Relaxed structures from a DFT study of interstitial Y in Si (Fd-3m)

They can include metastable forms, forms that only their symmetry keeps from distorting, and reference structures, such as a clean host or a free molecule. Many lattices were held, and may come from another functional. Learned potentials proposed many of the starting structures, and made any amorphous part.

A supercell with the defect (216 Si and 1 Y atoms, net moment 1 μB), relaxed in HSE06:
217
Lattice="16.3327 0 0 0 0 16.3327 0 -16.3327 0" pbc="T T T"
Si 6.121 -15.652 0.678
Si 0.711 -15.637 0.707
Si 3.411 -12.923 0.686
Si 8.825 -12.911 0.663
Si 14.318 -12.889 0.708
Si 0.691 -10.196 0.684
Si 6.124 -10.205 0.68
Si 11.57 -10.206 0.68
Si 3.415 -7.496 0.679
Si 8.845 -7.486 0.681
Si 14.291 -7.489 0.681
Si 0.718 -4.799 0.666
Si 6.117 -4.77 0.68
Si 11.562 -4.77 0.686
Si 8.814 -2.055 0.693
Si 3.407 -2.042 0.683
Si 11.473 -15.525 0.795
Si 14.431 -2.123 0.855
Si 4.766 -14.291 2.045
Si 2.045 -11.565 2.044
Si 7.478 -11.563 2.044
Si 4.769 -8.849 2.044
Si 10.208 -8.847 2.042
Si 15.655 -8.843 2.044
Si 2.064 -6.145 2.047
Si 7.487 -6.122 2.042
Si 12.931 -6.133 2.042
Si 4.763 -3.405 2.043
Si 10.211 -3.388 2.039
Si 7.471 -0.68 2.048
Si 15.662 -14.278 2.052
Si 10.126 -14.213 2.125
Si 12.933 -11.553 2.053
Si 15.748 -3.503 2.137
Si 2.061 -0.682 2.055
Si 12.972 -0.697 2.201
Si 3.413 -15.653 3.415
Si 8.819 -15.668 3.431
Si 0.688 -12.925 3.41
Si 6.123 -12.93 3.404
Si 11.587 -12.911 3.426
Si 3.406 -10.206 3.405
Si 8.847 -10.208 3.402
Si 14.294 -10.196 3.412
Si 0.683 -7.488 3.405
Si 6.128 -7.485 3.402
Si 11.568 -7.485 3.404
Si 3.407 -4.764 3.405
Si 8.852 -4.757 3.397
Si 14.276 -4.793 3.437
Si 11.554 -2.056 3.44
Si 0.711 -2.033 3.434
Si 6.119 -2.042 3.406
Si 14.331 -15.623 3.453
Si 2.046 -14.291 4.77
Si 7.472 -14.288 4.778
Si 12.937 -14.279 4.785
Si 4.764 -11.568 4.766
Si 10.206 -11.563 4.772
Si 15.652 -11.566 4.768
Si 2.044 -8.847 4.766
Si 7.486 -8.847 4.763
Si 12.931 -8.84 4.769
Si 4.766 -6.127 4.764
Si 10.208 -6.122 4.763
Si 15.657 -6.141 4.781
Si 2.058 -3.408 4.781
Si 7.488 -3.401 4.761
Si 12.93 -3.407 4.781
Si 4.766 -0.683 4.772
Si 10.201 -0.68 4.78
Si 15.671 -0.68 4.788
Si 0.696 -15.652 6.142
Si 6.118 -15.653 6.132
Si 11.571 -15.651 6.129
Si 3.405 -12.93 6.127
Si 8.846 -12.93 6.127
Si 14.296 -12.921 6.14
Si 0.683 -10.208 6.127
Si 6.126 -10.208 6.124
Si 11.57 -10.205 6.126
Si 3.404 -7.486 6.125
Si 8.847 -7.486 6.121
Si 14.29 -7.491 6.136
Si 0.682 -4.763 6.129
Si 6.127 -4.765 6.122
Si 11.569 -4.77 6.133
Si 3.408 -2.04 6.134
Si 8.842 -2.042 6.132
Si 14.294 -2.04 6.129
Si 4.762 -14.29 7.487
Si 10.205 -14.292 7.485
Si 15.656 -14.291 7.491
Si 2.043 -11.57 7.487
Si 7.484 -11.568 7.485
Si 12.93 -11.562 7.491
Si 10.205 -8.85 7.48
Si 4.764 -8.849 7.485
Si 15.655 -8.848 7.491
Si 2.042 -6.126 7.487
Si 7.485 -6.127 7.483
Si 12.93 -6.129 7.488
Si 4.762 -3.408 7.485
Si 10.206 -3.406 7.487
Si 15.654 -3.404 7.488
Si 2.05 -0.681 7.494
Si 7.477 -0.683 7.485
Si 12.93 -0.682 7.488
Si 3.407 -15.654 8.843
Si 8.835 -15.653 8.838
Si 14.29 -15.653 8.844
Si 0.681 -12.931 8.848
Si 6.123 -12.93 8.845
Si 11.564 -12.925 8.841
Si 3.403 -10.209 8.847
Si 8.845 -10.207 8.844
Si 14.289 -10.203 8.848
Si 6.124 -7.486 8.845
Si 11.571 -7.498 8.833
Si 3.4 -4.764 8.849
Si 8.844 -4.765 8.841
Si 14.292 -4.769 8.842
Si 0.685 -2.042 8.844
Si 6.113 -2.04 8.839
Si 11.567 -2.043 8.842
Si 0.681 -7.484 8.85
Si 2.053 -14.29 10.197
Si 7.48 -14.291 10.204
Si 12.924 -14.288 10.194
Si 4.763 -11.57 10.207
Si 10.206 -11.565 10.205
Si 15.654 -11.561 10.2
Si 2.041 -8.849 10.209
Si 7.484 -8.848 10.206
Si 12.928 -8.842 10.204
Si 4.762 -6.126 10.207
Si 10.202 -6.148 10.182
Si 15.652 -6.123 10.209
Si 2.041 -3.401 10.209
Si 7.466 -3.409 10.187
Si 12.928 -3.409 10.19
Si 4.758 -0.681 10.2
Si 10.195 -0.683 10.188
Si 15.656 -0.681 10.194
Si 0.705 -15.669 11.545
Si 11.544 -15.64 11.542
Si 14.273 -12.908 11.546
Si 11.582 -4.803 11.528
Si 14.301 -2.056 11.543
Si 8.813 -2.034 11.535
Si 6.11 -15.653 11.555
Si 3.403 -12.932 11.569
Si 8.842 -12.927 11.562
Si 0.678 -10.208 11.572
Si 6.123 -10.209 11.567
Si 11.566 -10.197 11.559
Si 3.399 -7.485 11.568
Si 8.845 -7.489 11.566
Si 14.292 -7.488 11.565
Si 0.679 -4.76 11.571
Si 6.121 -4.764 11.567
Si 3.407 -2.042 11.564
Si 10.108 -3.51 12.827
Si 12.911 -0.701 12.841
Si 4.76 -14.292 12.926
Si 10.2 -14.281 12.924
Si 15.73 -14.211 12.853
Si 2.05 -11.562 12.928
Si 7.483 -11.568 12.929
Si 12.927 -11.552 12.92
Si 4.758 -8.849 12.927
Si 10.205 -8.843 12.927
Si 15.651 -8.845 12.93
Si 2.04 -6.123 12.93
Si 7.467 -6.143 12.924
Si 12.929 -6.14 12.925
Si 4.762 -3.404 12.928
Si 15.651 -3.393 12.932
Si 2.056 -0.681 12.925
Si 7.463 -0.682 12.913
Si 11.394 -2.141 14.147
Si 14.39 -15.512 14.202
Si 3.406 -15.653 14.292
Si 8.803 -15.629 14.253
Si 0.703 -12.909 14.31
Si 6.114 -12.924 14.286
Si 11.543 -12.89 14.265
Si 3.401 -10.203 14.293
Si 8.838 -10.197 14.288
Si 14.291 -10.206 14.291
Si 0.683 -7.487 14.29
Si 6.113 -7.493 14.291
Si 11.568 -7.489 14.29
Si 3.408 -4.769 14.29
Si 8.811 -4.796 14.305
Si 14.304 -4.78 14.275
Si 0.709 -2.056 14.279
Si 6.12 -2.041 14.288
Si 7.468 -14.283 15.645
Si 12.938 -14.128 15.644
Si 10.197 -11.554 15.65
Si 12.934 -3.452 15.633
Si 10.069 -0.705 15.605
Si 2.057 -14.286 15.658
Si 4.763 -11.563 15.651
Si 15.663 -11.552 15.656
Si 2.045 -8.841 15.654
Si 7.48 -8.841 15.651
Si 12.93 -8.844 15.652
Si 4.762 -6.129 15.652
Si 10.207 -6.134 15.651
Si 15.654 -6.138 15.651
Si 2.059 -3.409 15.654
Si 7.469 -3.407 15.651
Si 4.763 -0.682 15.651
Y 12.913 -0.676 15.67
Si 15.756 -0.696 15.664
